Relaxed point defects in MgSi (P21/m)

Each is one defect in a periodic cell, named by the atoms that it adds and removes. Nearby atoms may have rearranged, and its site needn't be the most stable one. Unless it was free, the lattice is the bulk crystal's, which may come from another functional.

Ti in place of one Mg atom (Mg35Si36Ti, net moment 1.1 μB), relaxed in r2SCAN:
72
Lattice="10.3334 0 -0.0224 0 10.8256 0 8.7869 21.6512 12.1534" pbc="T T T"
Mg 8.98 2.705 0.61
Mg 3.78 6.315 0.639
Mg 8.945 6.315 0.638
Mg 8.98 9.925 0.61
Mg 3.78 2.728 0.669
Mg 3.78 9.902 0.669
Si 6.359 2.718 1.509
Si 1.171 6.315 1.504
Si 6.35 6.315 1.526
Si 6.359 9.912 1.509
Si 1.168 9.952 1.514
Si 1.168 13.503 1.514
Si 2.38 4.499 2.477
Si 7.553 4.513 2.512
Si 2.38 8.131 2.477
Si 7.553 8.117 2.512
Si 2.395 11.728 2.509
Si 7.559 11.728 2.475
Mg 10.111 8.127 3.333
Mg 10.112 11.728 3.34
Mg 10.111 15.328 3.333
Mg 4.94 8.115 3.357
Mg 4.958 11.728 3.353
Mg 4.94 15.34 3.357
Mg 7.543 9.921 4.707
Mg 12.705 9.896 4.683
Mg 7.543 13.535 4.707
Mg 12.705 13.559 4.683
Mg 7.526 17.141 4.722
Mg 12.697 17.141 4.68
Si 4.99 13.534 5.583
Si 10.158 13.536 5.582
Si 4.951 17.141 5.613
Si 10.148 17.141 5.583
Si 4.99 20.747 5.583
Si 10.158 20.745 5.582
Si 8.968 11.728 6.54
Si 14.123 11.728 6.512
Si 14.108 15.315 6.543
Si 14.108 18.966 6.543
Si 8.966 15.332 6.555
Si 8.966 18.949 6.555
Mg 6.401 15.316 7.439
Mg 6.401 18.965 7.439
Mg 6.412 22.553 7.424
Mg 11.571 22.553 7.445
Mg 11.557 15.314 7.457
Mg 11.557 18.967 7.457
Mg 8.997 17.141 8.787
Mg 14.155 17.141 8.75
Mg 9.025 20.797 8.827
Mg 14.17 20.763 8.802
Mg 9.025 24.31 8.827
Mg 14.17 24.344 8.802
Si 16.702 17.141 9.581
Si 16.754 20.787 9.633
Si 16.754 24.319 9.633
Si 11.557 27.966 9.625
Si 11.543 20.809 9.72
Si 11.543 24.297 9.72
Si 12.774 18.944 10.59
Si 17.927 18.932 10.561
Si 7.746 22.553 10.647
Si 12.774 26.162 10.59
Si 17.927 26.175 10.561
Si 12.804 22.553 10.673
Mg 15.386 22.553 11.447
Mg 15.339 26.168 11.445
Mg 15.339 29.764 11.445
Mg 10.148 26.123 11.456
Mg 10.148 29.809 11.456
Ti 10.226 22.553 11.598
